Relaxed structures from a DFT study of InCl3 adsorbed on α-cristobalite SiO2(101) with 4.9 single silanols per nm²

They can include metastable forms and reference structures, such as a clean host or a free molecule. Learned potentials proposed many of the starting structures, and made any amorphous part.

A slab (Cl3H16InO64Si32), relaxed in r2SCAN+rVV10 with the first 40 atoms held:
116
Lattice="12.8567 0 0 -2.0524 12.6918 0 0 0 29" pbc="T T F"
H 7.08 2.814 5
H 3.353 5.987 5
H -0.375 9.16 5
H 8.755 12.333 5
H 1.73 0.184 5.474
H 10.859 3.357 5.474
H 7.132 6.53 5.474
H 3.405 9.703 5.474
O 5.86 1.102 6.332
O 2.133 4.275 6.332
O 11.262 7.448 6.332
O 7.535 10.621 6.332
Si 6.589 2.542 6.355
Si 2.862 5.715 6.355
Si -0.866 8.888 6.355
Si 8.264 12.061 6.355
Si 2.254 0.294 6.843
O 9.267 0.518 6.773
Si 11.383 3.467 6.843
O 5.539 3.691 6.773
Si 7.656 6.64 6.843
O 1.812 6.864 6.773
Si 3.929 9.813 6.843
O 10.941 10.037 6.773
O 0 2.816 6.898
O 9.129 5.989 6.898
O 5.402 9.162 6.898
O 1.675 12.335 6.898
Si 5.232 0.017 7.345
O 2.383 1.84 7.29
Si 1.505 3.19 7.345
O 11.512 5.013 7.29
Si 10.634 6.363 7.345
O 7.785 8.186 7.29
Si 6.907 9.536 7.345
O 4.058 11.358 7.29
O 7.806 2.577 7.414
O 4.078 5.75 7.414
O 0.351 8.923 7.414
O 9.48 12.096 7.414
Si 9.11 1.722 7.847
Si 1.653 8.065 7.85
Si 10.779 11.235 7.847
O 10.41 2.678 7.864
Si 5.372 4.889 7.852
O 6.679 5.84 7.865
O 2.952 9.024 7.862
O -0.779 12.197 7.865
O 5.265 0.659 8.825
O 1.495 3.847 8.817
O 10.671 6.992 8.831
O 6.906 10.172 8.831
O 5.137 4.293 9.335
O 1.48 7.485 9.343
O 10.582 10.63 9.331
O 8.966 1.15 9.352
O 1.736 11.699 10.223
Si 4.593 0.409 10.267
O 0.113 2.221 10.333
Si 0.877 3.659 10.287
O 9.168 5.393 10.261
Si 10.008 6.778 10.284
O 5.527 8.516 10.322
Si 6.284 9.946 10.304
O 3.578 1.622 10.6
O -0.148 4.842 10.648
O 9.014 8.008 10.601
O 5.278 11.16 10.664
Si 11.1 10.829 10.85
Si 9.418 1.398 10.884
Si 5.671 4.481 10.853
Si 1.986 7.71 10.867
O 7.142 3.832 10.992
O 3.444 7.065 11.097
O -0.285 10.221 11.065
O 10.891 0.785 11.189
O 5.816 6.043 11.221
O 2.13 9.282 11.215
O -1.633 12.416 11.168
Si 12.454 1.084 11.339
O 9.549 2.964 11.254
Si 8.647 4.305 11.335
Si 1.252 10.626 11.343
O 5.738 0.401 11.408
O 2.083 3.682 11.353
O 11.151 6.768 11.426
Si 4.988 7.423 11.401
O 7.478 9.996 11.395
Si 3.349 2.758 11.732
O 8.349 0.65 11.822
Si -0.341 5.975 11.81
O 0.912 6.989 11.825
Si 8.78 9.115 11.763
O 10.069 10.094 11.845
Si 5.05 12.311 11.787
O 4.662 3.691 11.851
O 8.792 5.012 12.793
O 1.418 11.298 12.816
O -0.101 1.622 12.901
O 5.154 7.996 12.904
H 0.846 1.802 13.104
O 2.855 2.047 13.12
H 6.052 8.102 13.241
O 8.427 8.393 13.175
O -0.41 5.335 13.284
H 2.239 11.119 13.286
O 4.791 11.698 13.263
H 3.295 1.244 13.42
H 8.863 7.558 13.374
H 8.939 4.428 13.547
H 11.691 4.818 13.582
H 5.558 11.511 13.812
Cl 8.313 12.027 14.333
In 11.634 1.236 14.78
Cl 10.387 3.236 14.947
Cl 0.662 1.103 16.116

A slab (Cl3H16InO64Si32), relaxed in r2SCAN+rVV10 with the first 40 atoms held:
116
Lattice="12.8567 0 0 -2.0524 12.6918 0 0 0 29" pbc="T T F"
H 7.08 2.814 5
H 3.353 5.987 5
H -0.375 9.16 5
H 8.755 12.333 5
H 1.73 0.184 5.474
H 10.859 3.357 5.474
H 7.132 6.53 5.474
H 3.405 9.703 5.474
O 5.86 1.102 6.332
O 2.133 4.275 6.332
O 11.262 7.448 6.332
O 7.535 10.621 6.332
Si 6.589 2.542 6.355
Si 2.862 5.715 6.355
Si -0.866 8.888 6.355
Si 8.264 12.061 6.355
Si 2.254 0.294 6.843
O 9.267 0.518 6.773
Si 11.383 3.467 6.843
O 5.539 3.691 6.773
Si 7.656 6.64 6.843
O 1.812 6.864 6.773
Si 3.929 9.813 6.843
O 10.941 10.037 6.773
O 0 2.816 6.898
O 9.129 5.989 6.898
O 5.402 9.162 6.898
O 1.675 12.335 6.898
Si 5.232 0.017 7.345
O 2.383 1.84 7.29
Si 1.505 3.19 7.345
O 11.512 5.013 7.29
Si 10.634 6.363 7.345
O 7.785 8.186 7.29
Si 6.907 9.536 7.345
O 4.058 11.358 7.29
O 7.806 2.577 7.414
O 4.078 5.75 7.414
O 0.351 8.923 7.414
O 9.48 12.096 7.414
Si 9.104 1.72 7.853
O 10.409 2.674 7.864
Si 5.373 4.89 7.85
O 6.679 5.842 7.865
Si 1.652 8.065 7.853
O 2.953 9.02 7.865
Si 10.781 11.241 7.857
O -0.772 12.194 7.862
O 5.254 0.656 8.824
O 1.568 3.842 8.812
O 10.635 6.973 8.844
O 6.925 10.169 8.827
O 5.131 4.303 9.333
O 8.907 1.157 9.355
O 1.465 7.491 9.355
O 10.599 10.709 9.374
O 0.1 2.13 10.158
Si 0.885 3.545 10.228
O 5.503 8.478 10.25
O 1.787 11.648 10.238
Si 4.597 0.389 10.268
O 9.146 5.347 10.277
Si 9.974 6.737 10.3
Si 6.268 9.907 10.274
O -0.167 4.733 10.544
O 3.556 1.574 10.614
O 5.24 11.106 10.614
O 9.021 7.979 10.674
Si 9.381 1.356 10.891
Si 5.641 4.475 10.86
Si 1.958 7.681 10.889
Si 11.077 10.908 10.912
O 7.103 3.818 11.018
O 10.869 0.767 11.105
O 3.429 7.076 11.124
O -0.309 10.296 11.143
O 5.79 6.035 11.249
Si 12.408 1.157 11.341
O 9.487 2.915 11.307
O 2.04 9.235 11.302
O -1.668 12.47 11.331
O 5.762 0.423 11.388
O 2.013 3.572 11.38
Si 8.611 4.275 11.376
O 11.165 6.685 11.406
Si 4.984 7.427 11.38
O 7.43 9.942 11.392
Si 1.244 10.637 11.392
Si -0.346 5.861 11.677
O 8.356 0.534 11.833
Si 3.33 2.704 11.756
O 4.6 3.699 11.829
O 0.909 6.853 11.818
Si 8.763 9.121 11.801
Si 5.022 12.242 11.752
O 10.029 10.126 11.857
O -0.246 1.985 12.747
O 8.758 5.012 12.803
O 5.209 8.088 12.847
O 1.477 11.34 12.842
H -0.478 4.007 12.97
O -0.512 4.979 13.093
H 0.616 1.871 13.175
O 2.955 2.002 13.172
H 6.094 8.003 13.226
O 8.402 8.486 13.243
H 2.374 11.282 13.199
O 4.657 11.547 13.178
H 3.328 1.134 13.362
H 5.112 10.733 13.418
H 8.95 4.521 13.615
H 9.097 8.03 13.738
Cl 11.183 7.732 14.749
In 11.799 5.514 15.172
Cl 10.074 3.952 15.484
Cl 0.923 5.096 16.286

A slab (Cl3H16InO64Si32), relaxed in r2SCAN+rVV10 with the first 40 atoms held:
116
Lattice="12.8567 0 0 -2.0524 12.6918 0 0 0 29" pbc="T T F"
H 7.08 2.814 5
H 3.353 5.987 5
H -0.375 9.16 5
H 8.755 12.333 5
H 1.73 0.184 5.474
H 10.859 3.357 5.474
H 7.132 6.53 5.474
H 3.405 9.703 5.474
O 5.86 1.102 6.332
O 2.133 4.275 6.332
O 11.262 7.448 6.332
O 7.535 10.621 6.332
Si 6.589 2.542 6.355
Si 2.862 5.715 6.355
Si -0.866 8.888 6.355
Si 8.264 12.061 6.355
Si 2.254 0.294 6.843
O 9.267 0.518 6.773
Si 11.383 3.467 6.843
O 5.539 3.691 6.773
Si 7.656 6.64 6.843
O 1.812 6.864 6.773
Si 3.929 9.813 6.843
O 10.941 10.037 6.773
O 0 2.816 6.898
O 9.129 5.989 6.898
O 5.402 9.162 6.898
O 1.675 12.335 6.898
Si 5.232 0.017 7.345
O 2.383 1.84 7.29
Si 1.505 3.19 7.345
O 11.512 5.013 7.29
Si 10.634 6.363 7.345
O 7.785 8.186 7.29
Si 6.907 9.536 7.345
O 4.058 11.358 7.29
O 7.806 2.577 7.414
O 4.078 5.75 7.414
O 0.351 8.923 7.414
O 9.48 12.096 7.414
Si 5.371 4.891 7.848
Si 1.648 8.064 7.849
Si 9.105 1.722 7.861
O 10.41 2.673 7.863
O 6.681 5.841 7.867
O 2.954 9.016 7.863
Si 10.782 11.239 7.853
O -0.774 12.194 7.864
O 5.264 0.665 8.817
O 1.526 3.834 8.821
O 10.712 6.98 8.829
O 6.918 10.135 8.85
O 5.123 4.315 9.336
O 1.42 7.486 9.334
O 8.914 1.207 9.384
O 10.602 10.675 9.36
O 0.108 2.138 10.229
O 9.239 5.298 10.219
O 1.803 11.641 10.211
Si 4.606 0.383 10.258
Si 0.874 3.567 10.268
Si 10.057 6.696 10.264
O 5.47 8.485 10.301
Si 6.279 9.885 10.313
O 3.56 1.562 10.605
O -0.157 4.754 10.627
O 9.021 7.906 10.559
O 5.309 11.114 10.688
Si 9.386 1.388 10.928
Si 5.626 4.478 10.861
Si 1.937 7.665 10.857
Si -1.751 10.877 10.889
O 7.107 3.847 10.994
O 3.397 6.999 11.012
O 10.866 0.79 11.135
O -0.277 10.276 11.118
O 2.092 9.226 11.246
Si 8.611 4.309 11.334
O 5.764 6.028 11.297
O -1.685 12.431 11.305
O 5.772 0.415 11.372
Si 12.417 1.136 11.386
O 9.466 2.943 11.395
O 2.045 3.579 11.381
O 11.168 6.701 11.427
Si 4.915 7.406 11.38
O 7.474 9.846 11.418
Si 1.282 10.614 11.362
Si 8.831 9.036 11.685
Si 3.338 2.686 11.752
O 4.627 3.665 11.836
Si -0.338 5.868 11.799
O 0.892 6.914 11.826
O 10.067 10.048 11.829
Si 5.033 12.268 11.798
O 8.358 0.572 11.868
O 8.688 5.204 12.71
O -0.239 1.85 12.835
O 5.082 8.098 12.832
O 1.512 11.309 12.815
H 8.736 7.178 12.951
O 8.698 8.148 13.101
H 0.659 1.85 13.194
O 2.976 1.973 13.167
O -0.474 5.176 13.246
H 2.405 11.241 13.184
O 4.627 11.636 13.232
H 3.333 1.093 13.332
H -0.613 4.224 13.286
H 8.25 4.883 13.505
H 5.289 7.547 13.599
H 5.27 11.097 13.714
Cl 7.166 10.647 14.948
Cl 6.633 6.648 15.242
In 8.087 8.513 15.187
Cl 10.03 8.287 16.407

A slab (Cl3H16InO64Si32), relaxed in r2SCAN+rVV10 with the first 40 atoms held:
116
Lattice="12.8567 0 0 -2.0524 12.6918 0 0 0 29" pbc="T T F"
H 7.08 2.814 5
H 3.353 5.987 5
H -0.375 9.16 5
H 8.755 12.333 5
H 1.73 0.184 5.474
H 10.859 3.357 5.474
H 7.132 6.53 5.474
H 3.405 9.703 5.474
O 5.86 1.102 6.332
O 2.133 4.275 6.332
O 11.262 7.448 6.332
O 7.535 10.621 6.332
Si 6.589 2.542 6.355
Si 2.862 5.715 6.355
Si -0.866 8.888 6.355
Si 8.264 12.061 6.355
Si 2.254 0.294 6.843
O 9.267 0.518 6.773
Si 11.383 3.467 6.843
O 5.539 3.691 6.773
Si 7.656 6.64 6.843
O 1.812 6.864 6.773
Si 3.929 9.813 6.843
O 10.941 10.037 6.773
O 0 2.816 6.898
O 9.129 5.989 6.898
O 5.402 9.162 6.898
O 1.675 12.335 6.898
Si 5.232 0.017 7.345
O 2.383 1.84 7.29
Si 1.505 3.19 7.345
O 11.512 5.013 7.29
Si 10.634 6.363 7.345
O 7.785 8.186 7.29
Si 6.907 9.536 7.345
O 4.058 11.358 7.29
O 7.806 2.577 7.414
O 4.078 5.75 7.414
O 0.351 8.923 7.414
O 9.48 12.096 7.414
Si 1.648 8.068 7.839
Si 10.782 11.24 7.85
Si 9.104 1.718 7.856
O 10.407 2.674 7.864
Si 5.375 4.891 7.856
O 6.681 5.844 7.864
O 2.956 9.015 7.867
O -0.774 12.196 7.862
O 5.271 0.665 8.819
O 1.518 3.837 8.824
O 10.66 6.979 8.835
O 6.948 10.123 8.852
O 1.406 7.493 9.327
O 10.614 10.661 9.346
O 8.911 1.149 9.355
O 5.153 4.337 9.358
O 0.106 2.123 10.219
O 1.836 11.625 10.209
Si 4.631 0.372 10.267
Si 0.883 3.535 10.272
O 9.173 5.324 10.252
Si 9.98 6.724 10.271
O 5.554 8.445 10.32
Si 6.331 9.865 10.322
O 3.58 1.542 10.629
O 9.002 7.951 10.623
O -0.166 4.714 10.655
O 5.312 11.073 10.655
Si 1.972 7.674 10.826
Si 9.41 1.334 10.887
Si 5.651 4.478 10.894
Si -1.722 10.867 10.867
O 7.126 3.847 11.048
O 3.416 6.979 10.951
O 10.886 0.716 11.081
O -0.248 10.248 11.075
O 9.515 2.897 11.29
O 2.126 9.218 11.258
O -1.619 12.428 11.259
O 5.801 0.39 11.38
Si 12.426 1.095 11.363
O 2.051 3.56 11.382
Si 8.653 4.257 11.37
O 5.767 6.024 11.364
O 11.152 6.693 11.395
Si 4.919 7.402 11.382
Si 1.297 10.605 11.354
O 7.483 9.867 11.461
Si -0.338 5.918 11.698
O 8.383 0.53 11.844
Si 3.351 2.675 11.767
O 4.63 3.659 11.842
O 0.919 6.909 11.797
Si 8.85 9.066 11.797
O 10.1 10.086 11.823
Si 5.062 12.223 11.77
O -0.277 1.788 12.822
O 4.962 8.15 12.822
O 1.508 11.301 12.81
O 8.905 4.865 12.853
H 8.573 5.743 13.07
H 0.611 1.83 13.198
O 2.981 1.976 13.185
O 8.742 8.318 13.232
H 2.402 11.249 13.178
O 4.695 11.536 13.199
O -0.388 5.328 13.258
H 3.324 1.092 13.355
H 5.14 10.711 13.42
H 11.822 4.648 13.491
H 4.42 7.775 13.528
H 9.52 8.388 13.799
Cl -0.79 8.57 14.388
Cl 2.683 6.581 14.73
In 0.35 6.6 14.946
Cl -0.566 5.253 16.594

A slab (Cl3H16InO64Si32), relaxed in r2SCAN+rVV10 with the first 40 atoms held:
116
Lattice="12.8567 0 0 -2.0524 12.6918 0 0 0 29" pbc="T T F"
H 7.08 2.814 5
H 3.353 5.987 5
H -0.375 9.16 5
H 8.755 12.333 5
H 1.73 0.184 5.474
H 10.859 3.357 5.474
H 7.132 6.53 5.474
H 3.405 9.703 5.474
O 5.86 1.102 6.332
O 2.133 4.275 6.332
O 11.262 7.448 6.332
O 7.535 10.621 6.332
Si 6.589 2.542 6.355
Si 2.862 5.715 6.355
Si -0.866 8.888 6.355
Si 8.264 12.061 6.355
Si 2.254 0.294 6.843
O 9.267 0.518 6.773
Si 11.383 3.467 6.843
O 5.539 3.691 6.773
Si 7.656 6.64 6.843
O 1.812 6.864 6.773
Si 3.929 9.813 6.843
O 10.941 10.037 6.773
O 0 2.816 6.898
O 9.129 5.989 6.898
O 5.402 9.162 6.898
O 1.675 12.335 6.898
Si 5.232 0.017 7.345
O 2.383 1.84 7.29
Si 1.505 3.19 7.345
O 11.512 5.013 7.29
Si 10.634 6.363 7.345
O 7.785 8.186 7.29
Si 6.907 9.536 7.345
O 4.058 11.358 7.29
O 7.806 2.577 7.414
O 4.078 5.75 7.414
O 0.351 8.923 7.414
O 9.48 12.096 7.414
Si 9.107 1.72 7.855
O 10.409 2.675 7.863
Si 5.378 4.893 7.852
O 6.678 5.85 7.865
Si 1.646 8.064 7.85
O 2.953 9.017 7.865
Si 10.78 11.238 7.853
O -0.773 12.192 7.862
O 5.237 0.634 8.838
O 1.533 3.84 8.819
O 10.648 7.019 8.817
O 6.956 10.143 8.835
O 1.425 7.49 9.343
O 10.584 10.668 9.348
O 8.925 1.165 9.362
O 5.186 4.33 9.355
O 0.105 2.158 10.231
O 9.19 5.362 10.223
Si 4.581 0.421 10.293
Si 0.861 3.589 10.26
Si 9.976 6.779 10.261
O 5.399 8.599 10.306
Si 6.284 9.96 10.281
O 1.728 11.707 10.322
O 5.317 11.229 10.531
O 3.592 1.649 10.629
O -0.175 4.781 10.59
O 8.96 7.983 10.606
Si 9.42 1.391 10.892
Si 5.665 4.549 10.887
Si 1.901 7.674 10.878
Si 11.061 10.869 10.884
O 10.886 0.774 11.125
O 7.136 3.946 11.129
O 3.378 7.048 11.069
O -0.33 10.227 11.106
O 9.521 2.957 11.266
O 5.77 6.125 11.259
Si 4.901 7.477 11.348
O 2.037 9.234 11.281
O -1.651 12.435 11.259
O 5.763 0.44 11.405
Si 12.438 1.127 11.377
O 2.022 3.632 11.386
Si 8.682 4.332 11.374
O 11.144 6.782 11.377
O 7.409 9.928 11.432
Si 1.207 10.615 11.402
Si -0.413 5.897 11.745
Si 5.066 12.307 11.703
O 8.365 0.617 11.849
Si 3.343 2.783 11.763
O 4.615 3.779 11.845
O 0.871 6.882 11.836
Si 8.756 9.084 11.79
O 10 10.114 11.831
O -0.197 1.823 12.831
O 8.875 5.038 12.826
O 5.114 8.114 12.86
O 1.481 11.297 12.856
O 4.807 11.454 13.088
H 0.69 1.751 13.208
O 2.979 2.095 13.19
H 9.763 5.011 13.207
O -0.778 5.175 13.153
O 8.542 8.37 13.217
H -0.4 4.308 13.335
H 8.564 7.41 13.29
H 3.905 11.495 13.445
H 3.495 1.343 13.493
H 5.311 7.448 13.558
H 1.623 10.726 13.622
In 5.611 9.711 14.575
Cl 7.431 11.132 14.82
Cl 3.351 10.073 15.286
Cl 6.09 7.577 15.555
